Relaxed structures from a DFT study of the reaction O-Co(C5H5)* + H2O + H2O → O-Co(OH)* + CpH + H2O (co-reactant's ligand exchange; following O-H* + CoCp2 → O-Co(C5H5)* + CpH; the grafted Co is bonded to one O and one OH of the surface) on α-cristobalite SiO2(101) with 4.9 single silanols per nm²

They can include metastable forms and reference structures, such as a clean host or a free molecule. Learned potentials proposed many of the starting structures, and made any amorphous part.

A slab (C5CoH24O66Si32, net moment 1 μB), relaxed in r2SCAN+rVV10 with the first 40 atoms held:
128
Lattice="12.8567 0 0 -2.0524 12.6918 0 0 0 25" pbc="T T F"
H 7.08 2.814 6
H 3.353 5.987 6
H -0.375 9.16 6
H 8.755 12.333 6
H 1.73 0.184 6.474
H 10.859 3.357 6.474
H 7.132 6.53 6.474
H 3.405 9.703 6.474
O 5.86 1.102 7.332
O 2.133 4.275 7.332
O 11.262 7.448 7.332
O 7.535 10.621 7.332
Si 6.589 2.542 7.355
Si 2.862 5.715 7.355
Si -0.866 8.888 7.355
Si 8.264 12.061 7.355
Si 2.254 0.294 7.843
O 9.266 0.518 7.774
Si 11.383 3.467 7.843
O 5.539 3.691 7.774
Si 7.656 6.64 7.843
O 1.812 6.864 7.774
Si 3.929 9.813 7.843
O 10.942 10.037 7.774
O 0 2.816 7.898
O 9.129 5.989 7.898
O 5.402 9.162 7.898
O 1.675 12.335 7.898
Si 5.232 0.017 8.345
O 2.383 1.84 8.29
Si 1.505 3.19 8.345
O 11.512 5.013 8.29
Si 10.634 6.363 8.345
O 7.785 8.186 8.29
Si 6.907 9.536 8.345
O 4.058 11.358 8.29
O 7.806 2.577 8.414
O 4.078 5.75 8.414
O 0.351 8.923 8.414
O 9.48 12.096 8.414
Si 10.776 11.237 8.848
Si 9.108 1.721 8.85
O 10.407 2.679 8.863
Si 5.376 4.887 8.853
O 6.677 5.847 8.866
Si 1.65 8.07 8.859
O 2.96 9.013 8.863
O -0.777 12.191 8.865
O 5.291 0.655 9.819
O 1.531 3.832 9.826
O 10.664 7.007 9.823
O 6.907 10.161 9.835
O 5.179 4.283 10.34
O 10.528 10.649 10.328
O 8.945 1.154 10.355
O 1.452 7.55 10.382
Si 4.588 0.381 11.243
O 9.18 5.368 11.231
O 1.767 11.656 11.178
O 0.068 2.189 11.254
Si 0.881 3.59 11.278
Si 9.986 6.772 11.261
O 5.484 8.536 11.332
Si 6.264 9.958 11.297
O 3.566 1.601 11.528
O -0.108 4.821 11.624
O 8.975 7.984 11.597
O 5.263 11.176 11.634
Si 11.068 10.852 11.84
Si 9.421 1.392 11.884
Si 5.642 4.48 11.879
Si 1.911 7.786 11.919
O -0.325 10.216 11.991
O 7.132 3.913 12.124
O 10.879 0.773 12.172
O 9.536 2.962 12.245
O 5.727 6.055 12.224
O 3.372 7.137 12.17
O -1.667 12.421 12.203
O 5.734 0.421 12.39
Si 12.44 1.116 12.376
O 2.041 3.573 12.405
Si 8.671 4.319 12.363
O 11.144 6.776 12.395
Si 4.934 7.445 12.394
O 2.022 9.325 12.372
O 7.444 9.986 12.404
Si 1.172 10.727 12.392
Si 3.346 2.661 12.731
Si 8.755 9.104 12.748
O 8.352 0.636 12.832
O 4.614 3.672 12.834
Si -0.377 5.94 12.761
O 10.034 10.088 12.834
Si 5.034 12.324 12.757
O 0.875 6.968 12.88
O 1.28 11.574 13.729
O 8.88 5.009 13.828
O -0.139 1.741 13.856
O 5.133 7.992 13.921
H 3.219 0.887 14.079
H 0.789 1.722 14.138
O 3.011 1.842 14.094
H 9.772 4.943 14.194
O -0.708 5.233 14.19
H 6.042 8.091 14.236
O 8.407 8.375 14.163
O 4.807 11.66 14.23
H 8.753 7.487 14.303
H -0.309 4.375 14.369
H 2.059 7.379 14.808
H 5.584 11.532 14.779
H -1.749 11.752 14.833
H -1.316 9.092 14.9
H 3.583 7.581 14.954
H 3.282 10.765 14.999
O 2.736 7.713 15.41
Co 0.841 10.865 15.418
H 2.751 9.372 15.552
C -0.942 9.81 15.614
C -1.169 11.225 15.575
O 2.703 10.358 15.668
C -0.085 9.551 16.703
C -0.507 11.825 16.689
H 1.566 0.186 16.926
H 0.329 8.592 16.977
C 0.191 10.801 17.365
H 0.853 10.929 18.208

A slab (C5CoH24O66Si32, net moment 1 μB), relaxed in r2SCAN+rVV10 with the first 40 atoms held:
128
Lattice="12.8567 0 0 -2.0524 12.6918 0 0 0 25" pbc="T T F"
H 7.08 2.814 6
H 3.353 5.987 6
H -0.375 9.16 6
H 8.755 12.333 6
H 1.73 0.184 6.474
H 10.859 3.357 6.474
H 7.132 6.53 6.474
H 3.405 9.703 6.474
O 5.86 1.102 7.332
O 2.133 4.275 7.332
O 11.262 7.448 7.332
O 7.535 10.621 7.332
Si 6.589 2.542 7.355
Si 2.862 5.715 7.355
Si -0.866 8.888 7.355
Si 8.264 12.061 7.355
Si 2.254 0.294 7.843
O 9.266 0.518 7.774
Si 11.383 3.467 7.843
O 5.539 3.691 7.774
Si 7.656 6.64 7.843
O 1.812 6.864 7.774
Si 3.929 9.813 7.843
O 10.942 10.037 7.774
O 0 2.816 7.898
O 9.129 5.989 7.898
O 5.402 9.162 7.898
O 1.675 12.335 7.898
Si 5.232 0.017 8.345
O 2.383 1.84 8.29
Si 1.505 3.19 8.345
O 11.512 5.013 8.29
Si 10.634 6.363 8.345
O 7.785 8.186 8.29
Si 6.907 9.536 8.345
O 4.058 11.358 8.29
O 7.806 2.577 8.414
O 4.078 5.75 8.414
O 0.351 8.923 8.414
O 9.48 12.096 8.414
Si 5.371 4.887 8.849
Si 10.776 11.237 8.848
Si 9.107 1.722 8.851
O 10.407 2.679 8.864
O 6.678 5.841 8.868
Si 1.652 8.07 8.857
O 2.961 9.015 8.862
O -0.777 12.191 8.864
O 5.304 0.656 9.818
O 1.53 3.834 9.825
O 10.667 6.974 9.84
O 6.922 10.16 9.835
O 5.124 4.279 10.324
O 10.534 10.655 10.332
O 8.936 1.164 10.358
O 1.47 7.547 10.378
Si 4.606 0.368 11.241
O 0.084 2.18 11.248
O 1.784 11.647 11.165
Si 0.895 3.583 11.282
O 9.198 5.359 11.302
Si 10.03 6.749 11.301
O 5.547 8.486 11.318
Si 6.292 9.926 11.297
O 3.581 1.58 11.533
O -0.096 4.805 11.649
O 9.027 7.972 11.63
O 5.267 11.121 11.646
Si 5.633 4.437 11.848
Si 11.09 10.854 11.839
Si 9.419 1.369 11.889
Si 1.948 7.788 11.908
O 7.119 3.821 11.992
O -0.305 10.211 11.978
O 10.888 0.76 12.142
O 3.411 7.133 12.149
O 5.755 6.004 12.227
O -1.648 12.423 12.211
O 9.509 2.929 12.312
O 5.753 0.394 12.388
Si 12.444 1.112 12.367
O 2.063 3.556 12.398
Si 8.624 4.278 12.354
O 11.191 6.744 12.427
Si 4.977 7.406 12.38
O 2.061 9.329 12.355
O 7.47 9.966 12.407
Si 1.194 10.718 12.381
Si 3.356 2.638 12.737
O 8.37 0.579 12.831
O 4.633 3.64 12.84
Si -0.311 5.928 12.799
Si 8.79 9.103 12.763
O 10.062 10.096 12.843
Si 5.042 12.28 12.758
O 0.916 6.986 12.873
O 1.296 11.56 13.723
O -0.179 1.75 13.849
O 8.73 5.01 13.809
O 5.186 7.958 13.907
H 3.213 0.86 14.076
H 0.743 1.771 14.149
O 3.023 1.82 14.099
H 6.099 8.035 14.217
O 8.44 8.396 14.19
O 4.802 11.629 14.236
H -0.561 4.307 14.317
O -0.431 5.258 14.266
H 8.888 7.568 14.391
H 8.576 4.477 14.592
H 5.584 11.36 14.725
H 2.098 7.274 14.806
H -1.282 9.036 14.831
H -1.743 11.693 14.814
H 3.618 7.522 14.933
H 3.286 10.714 14.975
O 2.77 7.656 15.385
Co 0.851 10.818 15.398
H 2.759 9.313 15.515
C -0.925 9.744 15.564
O 2.709 10.298 15.64
C -1.164 11.158 15.55
C -0.072 9.472 16.653
C -0.512 11.742 16.678
H 1.551 0.099 16.933
H 0.353 8.513 16.907
C 0.189 10.711 17.341
H 0.843 10.829 18.192

A slab (C5CoH24O66Si32, net moment 1 μB), relaxed in r2SCAN+rVV10 with the first 40 atoms held:
128
Lattice="12.8567 0 0 -2.0524 12.6918 0 0 0 25" pbc="T T F"
H 7.08 2.814 6
H 3.353 5.987 6
H -0.375 9.16 6
H 8.755 12.333 6
H 1.73 0.184 6.474
H 10.859 3.357 6.474
H 7.132 6.53 6.474
H 3.405 9.703 6.474
O 5.86 1.102 7.332
O 2.133 4.275 7.332
O 11.262 7.448 7.332
O 7.535 10.621 7.332
Si 6.589 2.542 7.355
Si 2.862 5.715 7.355
Si -0.866 8.888 7.355
Si 8.264 12.061 7.355
Si 2.254 0.294 7.843
O 9.266 0.518 7.774
Si 11.383 3.467 7.843
O 5.539 3.691 7.774
Si 7.656 6.64 7.843
O 1.812 6.864 7.774
Si 3.929 9.813 7.843
O 10.942 10.037 7.774
O 0 2.816 7.898
O 9.129 5.989 7.898
O 5.402 9.162 7.898
O 1.675 12.335 7.898
Si 5.232 0.017 8.345
O 2.383 1.84 8.29
Si 1.505 3.19 8.345
O 11.512 5.013 8.29
Si 10.634 6.363 8.345
O 7.785 8.186 8.29
Si 6.907 9.536 8.345
O 4.058 11.358 8.29
O 7.806 2.577 8.414
O 4.078 5.75 8.414
O 0.351 8.923 8.414
O 9.48 12.096 8.414
Si 9.108 1.721 8.847
Si 10.776 11.238 8.846
O 10.407 2.68 8.863
Si 5.376 4.887 8.853
O 6.677 5.848 8.865
Si 1.652 8.068 8.865
O 2.959 9.017 8.861
O -0.776 12.191 8.865
O 5.282 0.648 9.824
O 1.527 3.833 9.826
O 10.652 7.008 9.824
O 6.899 10.165 9.833
O 8.946 1.143 10.345
O 5.184 4.278 10.339
O 10.523 10.657 10.328
O 1.482 7.545 10.388
Si 4.576 0.394 11.25
O 9.141 5.389 11.231
O 1.746 11.675 11.216
O 0.063 2.189 11.251
Si 0.867 3.596 11.274
Si 9.962 6.783 11.257
O 5.451 8.555 11.328
Si 6.239 9.971 11.288
O 3.562 1.622 11.525
O -0.136 4.818 11.609
O 8.962 8.007 11.589
O 5.249 11.199 11.621
Si 11.061 10.865 11.838
Si 9.422 1.403 11.87
Si 5.636 4.489 11.88
Si 1.905 7.78 11.942
O -0.338 10.22 11.994
O 7.121 3.917 12.149
O 10.875 0.778 12.174
O 9.536 2.976 12.204
O 5.722 6.068 12.206
O 3.369 7.152 12.236
O -1.668 12.43 12.211
O 5.722 0.439 12.399
Si 12.435 1.124 12.379
O 2.023 3.585 12.405
Si 8.663 4.325 12.363
O 11.113 6.776 12.396
Si 4.934 7.457 12.404
O 2.011 9.327 12.37
O 7.417 10 12.4
Si 1.159 10.721 12.416
Si 3.333 2.681 12.729
Si -0.403 5.938 12.748
Si 8.735 9.129 12.734
Si 5.032 12.349 12.744
O 8.346 0.661 12.821
O 4.598 3.694 12.836
O 10.015 10.109 12.827
O 0.838 6.965 12.855
O 8.9 4.983 13.835
O 1.261 11.531 13.78
O -0.151 1.754 13.858
O 5.254 8.014 13.915
H 3.213 0.905 14.087
H 0.774 1.73 14.148
O 3.005 1.859 14.093
H 6.196 8.139 14.115
H 9.813 4.955 14.156
O -0.755 5.216 14.168
O 8.36 8.412 14.154
H -0.936 8.844 14.233
O 4.835 11.689 14.226
H -0.332 4.372 14.356
H 8.818 7.596 14.381
H 5.63 11.568 14.749
H -1.809 11.278 14.996
H 3.294 11.156 15.135
C -0.698 9.332 15.166
H 4.234 8.121 15.362
Co 0.88 10.636 15.402
C -1.156 10.636 15.569
O 2.76 10.776 15.857
H 3.137 9.878 16.034
H 0.72 7.916 16.136
O 3.689 8.304 16.153
C 0.169 8.843 16.163
C -0.598 10.934 16.84
H 4.201 7.992 16.902
C 0.261 9.856 17.179
H -0.739 11.841 17.407
H 0.903 9.814 18.047

A slab (C5CoH24O66Si32, net moment 3 μB), relaxed in r2SCAN+rVV10 with the first 40 atoms held:
128
Lattice="12.8567 0 0 -2.0524 12.6918 0 0 0 25" pbc="T T F"
H 7.08 2.814 6
H 3.353 5.987 6
H -0.375 9.16 6
H 8.755 12.333 6
H 1.73 0.184 6.474
H 10.859 3.357 6.474
H 7.132 6.53 6.474
H 3.405 9.703 6.474
O 5.86 1.102 7.332
O 2.133 4.275 7.332
O 11.262 7.448 7.332
O 7.535 10.621 7.332
Si 6.589 2.542 7.355
Si 2.862 5.715 7.355
Si -0.866 8.888 7.355
Si 8.264 12.061 7.355
Si 2.254 0.294 7.843
O 9.266 0.518 7.774
Si 11.383 3.467 7.843
O 5.539 3.691 7.774
Si 7.656 6.64 7.843
O 1.812 6.864 7.774
Si 3.929 9.813 7.843
O 10.942 10.037 7.774
O 0 2.816 7.898
O 9.129 5.989 7.898
O 5.402 9.162 7.898
O 1.675 12.335 7.898
Si 5.232 0.017 8.345
O 2.383 1.84 8.29
Si 1.505 3.19 8.345
O 11.512 5.013 8.29
Si 10.634 6.363 8.345
O 7.785 8.186 8.29
Si 6.907 9.536 8.345
O 4.058 11.358 8.29
O 7.806 2.577 8.414
O 4.078 5.75 8.414
O 0.351 8.923 8.414
O 9.48 12.096 8.414
Si 9.105 1.718 8.849
Si 10.783 11.24 8.848
O 10.404 2.678 8.864
Si 5.376 4.889 8.852
O 6.679 5.846 8.867
Si 1.649 8.067 8.857
O 2.958 9.013 8.863
O -0.777 12.2 8.862
O 5.3 0.684 9.804
O 1.548 3.83 9.825
O 10.601 7.007 9.834
O 6.901 10.16 9.832
O 8.934 1.122 10.343
O 5.183 4.287 10.34
O 10.609 10.658 10.341
O 1.432 7.521 10.363
O 1.825 11.642 11.141
Si 4.609 0.386 11.226
O 0.041 2.206 11.224
Si 0.883 3.588 11.268
O 9.191 5.371 11.313
Si 9.992 6.784 11.311
Si 6.285 9.939 11.305
O 5.515 8.517 11.353
O 3.56 1.576 11.532
O -0.099 4.82 11.609
O 5.261 11.142 11.651
O 8.99 7.972 11.757
Si -1.704 10.904 11.85
Si 9.429 1.337 11.868
Si 5.647 4.465 11.879
Si 1.951 7.725 11.888
O 3.414 7.064 12.049
O 10.895 0.725 12.137
O 7.131 3.862 12.12
O -0.244 10.282 12.076
O 9.546 2.913 12.211
O -1.591 12.481 12.185
Si 12.442 1.129 12.35
O 5.771 6.027 12.266
O 2.096 9.273 12.305
O 5.77 0.458 12.357
O 2.03 3.539 12.409
Si 8.67 4.254 12.358
O 11.191 6.784 12.391
Si 4.948 7.415 12.403
O 7.495 10.022 12.37
Si 1.302 10.696 12.378
Si 3.347 2.646 12.728
Si 5.03 12.307 12.749
O 8.378 0.583 12.841
O 4.613 3.657 12.827
Si -0.344 5.934 12.757
Si 8.817 9.197 12.81
O 10.095 10.178 12.831
O 0.921 6.932 12.864
O 1.588 11.489 13.729
O -0.186 1.775 13.831
O 8.85 4.835 13.888
O 5.145 7.978 13.908
H 3.275 0.888 14.095
O 3.044 1.834 14.105
H 0.724 1.725 14.156
H 9.767 4.978 14.167
O -0.715 5.2 14.167
O 4.723 11.664 14.225
H -0.323 4.336 14.329
O 8.613 8.742 14.354
H 5.723 7.429 14.464
H 8.122 7.934 14.606
H 7.706 5.841 14.744
H 5.512 11.268 14.698
Co 2.867 10.973 15.032
H 7.403 10.056 15.055
O 7.208 6.567 15.181
H 2.471 8.08 15.526
O 6.873 10.771 15.456
H 7.492 11.5 15.562
H 7.255 6.393 16.126
C 2.56 9.013 16.063
H 4.768 9.253 16.278
H 0.444 9.671 16.277
C 3.775 9.634 16.456
C 1.491 9.841 16.484
C 3.452 10.865 17.098
C 2.036 10.995 17.101
H 4.157 11.566 17.521
H 1.475 11.824 17.506

A slab (C5CoH20O64Si32, net moment 1 μB), relaxed in r2SCAN+rVV10 with the first 40 atoms held:
122
Lattice="12.8567 0 0 -2.0524 12.6918 0 0 0 25" pbc="T T F"
H 7.08 2.814 6
H 3.353 5.987 6
H -0.375 9.16 6
H 8.755 12.333 6
H 1.73 0.184 6.474
H 10.859 3.357 6.474
H 7.132 6.53 6.474
H 3.405 9.703 6.474
O 5.86 1.102 7.332
O 2.133 4.275 7.332
O 11.262 7.448 7.332
O 7.535 10.621 7.332
Si 6.589 2.542 7.355
Si 2.862 5.715 7.355
Si -0.866 8.888 7.355
Si 8.264 12.061 7.355
Si 2.254 0.294 7.843
O 9.266 0.518 7.774
Si 11.383 3.467 7.843
O 5.539 3.691 7.774
Si 7.656 6.64 7.843
O 1.812 6.864 7.774
Si 3.929 9.813 7.843
O 10.942 10.037 7.774
O 0 2.816 7.898
O 9.129 5.989 7.898
O 5.402 9.162 7.898
O 1.675 12.335 7.898
Si 5.232 0.017 8.345
O 2.383 1.84 8.29
Si 1.505 3.19 8.345
O 11.512 5.013 8.29
Si 10.634 6.363 8.345
O 7.785 8.186 8.29
Si 6.907 9.536 8.345
O 4.058 11.358 8.29
O 7.806 2.577 8.414
O 4.078 5.75 8.414
O 0.351 8.923 8.414
O 9.48 12.096 8.414
Si 9.104 1.719 8.853
O 10.406 2.675 8.865
Si 5.377 4.89 8.854
O 6.679 5.847 8.864
Si 1.652 8.067 8.858
O 2.957 9.018 8.862
Si 10.781 11.238 8.854
O -0.778 12.197 8.862
O 5.271 0.691 9.801
O 1.518 3.821 9.831
O 10.644 7 9.827
O 6.91 10.173 9.829
O 8.915 1.148 10.357
O 5.18 4.31 10.35
O 1.472 7.519 10.369
O 10.591 10.663 10.352
O 1.702 11.71 11.123
Si 4.529 0.433 11.204
O -0.012 2.224 11.256
Si 0.831 3.609 11.272
O 9.144 5.374 11.251
Si 9.953 6.78 11.262
O 5.448 8.532 11.277
Si 6.234 9.947 11.27
O 3.516 1.653 11.498
O -0.141 4.859 11.591
O 8.951 8.007 11.581
O 5.214 11.161 11.597
Si 9.359 1.378 11.898
Si 5.612 4.52 11.897
Si 1.904 7.782 11.913
Si 11.066 10.901 11.886
O 10.82 0.772 12.195
O 7.092 3.938 12.174
O 3.363 7.159 12.219
O -0.321 10.32 12.159
O -1.709 12.477 12.23
O 5.693 0.486 12.336
O 9.464 2.946 12.261
O 5.709 6.089 12.262
O 2.026 9.344 12.272
Si 12.373 1.157 12.39
O 1.973 3.581 12.42
Si 8.637 4.327 12.388
O 11.103 6.793 12.401
Si 4.924 7.489 12.413
O 7.397 9.989 12.398
Si 1.232 10.762 12.382
Si 3.301 2.697 12.72
Si -0.405 5.966 12.744
Si 8.729 9.127 12.733
Si 4.946 12.322 12.687
O 8.286 0.591 12.834
O 4.559 3.716 12.828
O 0.831 7.002 12.849
O 9.998 10.12 12.831
O 1.58 11.575 13.705
O -0.221 1.813 13.86
O 8.884 5.005 13.852
O 5.221 8.138 13.88
H 3.269 0.917 14.071
O 3.011 1.857 14.082
O 8.375 8.394 14.148
O 4.569 11.591 14.132
H 0.694 1.758 14.171
H 9.794 4.968 14.175
O -0.738 5.226 14.159
H 6.15 8.112 14.152
H -0.341 4.363 14.315
H 8.768 7.529 14.31
H 5.164 10.878 14.395
Co 2.772 11.012 15.048
H 2.543 8.194 15.471
C 2.568 9.14 15.99
H 0.435 9.816 15.952
C 1.457 9.997 16.252
H 4.734 9.437 16.359
C 3.722 9.806 16.452
C 1.93 11.164 16.94
C 3.33 11.053 17.056
H 1.324 11.998 17.259
H 3.995 11.782 17.492

A slab (C5CoH20O64Si32, net moment 3 μB), relaxed in r2SCAN+rVV10 with the first 40 atoms held:
122
Lattice="12.8567 0 0 -2.0524 12.6918 0 0 0 25" pbc="T T F"
H 7.08 2.814 6
H 3.353 5.987 6
H -0.375 9.16 6
H 8.755 12.333 6
H 1.73 0.184 6.474
H 10.859 3.357 6.474
H 7.132 6.53 6.474
H 3.405 9.703 6.474
O 5.86 1.102 7.332
O 2.133 4.275 7.332
O 11.262 7.448 7.332
O 7.535 10.621 7.332
Si 6.589 2.542 7.355
Si 2.862 5.715 7.355
Si -0.866 8.888 7.355
Si 8.264 12.061 7.355
Si 2.254 0.294 7.843
O 9.266 0.518 7.774
Si 11.383 3.467 7.843
O 5.539 3.691 7.774
Si 7.656 6.64 7.843
O 1.812 6.864 7.774
Si 3.929 9.813 7.843
O 10.942 10.037 7.774
O 0 2.816 7.898
O 9.129 5.989 7.898
O 5.402 9.162 7.898
O 1.675 12.335 7.898
Si 5.232 0.017 8.345
O 2.383 1.84 8.29
Si 1.505 3.19 8.345
O 11.512 5.013 8.29
Si 10.634 6.363 8.345
O 7.785 8.186 8.29
Si 6.907 9.536 8.345
O 4.058 11.358 8.29
O 7.806 2.577 8.414
O 4.078 5.75 8.414
O 0.351 8.923 8.414
O 9.48 12.096 8.414
Si 9.106 1.72 8.853
O 10.408 2.675 8.864
Si 5.375 4.891 8.857
O 6.679 5.846 8.866
Si 1.646 8.067 8.854
O 2.958 9.011 8.865
Si 10.781 11.239 8.851
O -0.776 12.196 8.862
O 5.289 0.665 9.815
O 1.54 3.826 9.826
O 10.647 7 9.826
O 6.932 10.136 9.845
O 10.584 10.671 10.347
O 8.919 1.154 10.357
O 5.171 4.332 10.362
O 1.404 7.521 10.355
O 1.791 11.624 11.146
Si 4.584 0.364 11.23
O 0.052 2.169 11.216
O 9.18 5.342 11.239
Si 0.867 3.568 11.264
Si 9.981 6.754 11.27
O 5.491 8.49 11.318
Si 6.298 9.895 11.305
O 3.547 1.56 11.543
O -0.133 4.786 11.605
O 8.974 7.964 11.623
O 5.281 11.114 11.626
Si 9.396 1.369 11.891
Si 5.622 4.491 11.909
Si 1.894 7.713 11.886
Si 11.093 10.883 11.872
O 3.357 7.045 12.043
O 10.863 0.757 12.148
O 7.111 3.915 12.132
O -0.294 10.269 12.082
O -1.655 12.453 12.248
O 9.493 2.932 12.28
O 2.045 9.258 12.321
O 5.745 0.41 12.368
Si 12.415 1.13 12.365
O 2.018 3.535 12.403
Si 8.652 4.309 12.376
O 5.694 6.044 12.363
O 11.144 6.746 12.392
Si 4.881 7.438 12.385
O 7.451 9.921 12.437
Si 1.248 10.681 12.377
Si 3.328 2.639 12.731
Si 5.025 12.276 12.713
O 8.342 0.574 12.836
O 4.595 3.646 12.834
Si -0.388 5.897 12.756
Si 8.803 9.085 12.789
O 10.04 10.121 12.83
O 0.867 6.915 12.854
O 1.52 11.482 13.73
O -0.207 1.826 13.824
O 8.839 5.006 13.839
O 5.039 8.182 13.83
H 3.223 0.881 14.093
O 3.019 1.832 14.11
H 0.696 1.762 14.165
H 9.744 5.036 14.179
O -0.718 5.159 14.169
O 8.675 8.39 14.243
O 4.697 11.554 14.171
H -0.42 4.247 14.268
H 8.499 7.444 14.265
H 5.281 10.82 14.404
H 4.832 7.673 14.616
Co 2.767 11.037 15.06
H 2.376 8.192 15.84
C 2.477 9.177 16.273
H 0.361 9.843 16.43
H 4.689 9.431 16.503
C 3.693 9.837 16.602
C 1.406 10.038 16.614
C 3.365 11.124 17.122
C 1.949 11.247 17.115
H 1.387 12.109 17.44
H 4.066 11.865 17.477

A slab (CoH16O65Si32, net moment 3 μB), relaxed in r2SCAN+rVV10 with the first 40 atoms held:
114
Lattice="12.8567 0 0 -2.0524 12.6918 0 0 0 25" pbc="T T F"
H 7.08 2.814 6
H 3.353 5.987 6
H -0.375 9.16 6
H 8.755 12.333 6
H 1.73 0.184 6.474
H 10.859 3.357 6.474
H 7.132 6.53 6.474
H 3.405 9.703 6.474
O 5.86 1.102 7.332
O 2.133 4.275 7.332
O 11.262 7.448 7.332
O 7.535 10.621 7.332
Si 6.589 2.542 7.355
Si 2.862 5.715 7.355
Si -0.866 8.888 7.355
Si 8.264 12.061 7.355
Si 2.254 0.294 7.843
O 9.266 0.518 7.774
Si 11.383 3.467 7.843
O 5.539 3.691 7.774
Si 7.656 6.64 7.843
O 1.812 6.864 7.774
Si 3.929 9.813 7.843
O 10.942 10.037 7.774
O 0 2.816 7.898
O 9.129 5.989 7.898
O 5.402 9.162 7.898
O 1.675 12.335 7.898
Si 5.232 0.017 8.345
O 2.383 1.84 8.29
Si 1.505 3.19 8.345
O 11.512 5.013 8.29
Si 10.634 6.363 8.345
O 7.785 8.186 8.29
Si 6.907 9.536 8.345
O 4.058 11.358 8.29
O 7.806 2.577 8.414
O 4.078 5.75 8.414
O 0.351 8.923 8.414
O 9.48 12.096 8.414
Si 9.107 1.721 8.847
O 10.408 2.676 8.864
Si 5.375 4.89 8.853
O 6.678 5.845 8.864
Si 1.651 8.065 8.855
O 2.952 9.022 8.863
Si 10.779 11.238 8.852
O -0.774 12.193 8.863
O 5.274 0.656 9.825
O 1.539 3.843 9.818
O 10.63 7.003 9.828
O 6.909 10.163 9.832
O 8.934 1.138 10.345
O 5.166 4.288 10.337
O 1.472 7.492 10.355
O 10.577 10.677 10.351
O 0.083 2.192 11.226
O 1.746 11.687 11.221
Si 4.579 0.407 11.252
Si 0.87 3.608 11.261
O 9.167 5.399 11.297
Si 9.978 6.801 11.291
O 5.475 8.525 11.319
Si 6.275 9.926 11.293
O 3.569 1.619 11.58
O -0.141 4.816 11.597
O 8.993 8.033 11.636
O 5.26 11.153 11.628
Si 9.438 1.397 11.861
Si 5.662 4.498 11.867
Si 1.947 7.704 11.891
Si 11.083 10.894 11.875
O 10.894 0.767 12.133
O 7.129 3.862 12.075
O -0.312 10.251 12.083
O 9.543 2.962 12.208
O 5.787 6.063 12.214
O 3.412 7.085 12.151
O -1.626 12.465 12.234
O 2.064 9.274 12.263
O 5.74 0.422 12.396
Si 12.444 1.144 12.364
O 2.03 3.609 12.39
Si 8.651 4.305 12.38
O 11.161 6.794 12.392
Si 4.967 7.438 12.426
O 7.442 9.995 12.404
Si 1.22 10.66 12.375
Si 3.343 2.732 12.739
Si 5.06 12.337 12.696
O 8.374 0.625 12.821
O 4.618 3.719 12.834
Si -0.378 5.931 12.754
O 0.888 6.935 12.843
Si 8.776 9.151 12.798
O 10.039 10.157 12.857
O -0.19 1.826 13.829
O 1.493 11.335 13.816
O 8.754 4.887 13.885
O 5.325 7.979 13.898
O 3.001 1.97 14.14
H 3.286 1.05 14.212
H 0.716 1.8 14.166
O -0.69 5.203 14.172
H 9.617 5.158 14.215
O 4.776 11.672 14.203
H -0.425 4.282 14.269
O 8.59 8.5 14.263
H 7.744 8.065 14.423
H 4.71 8.458 14.512
H 5.499 11.201 14.635
Co 2.98 10.756 14.684
O 3.846 9.412 15.534
H 3.454 8.928 16.264
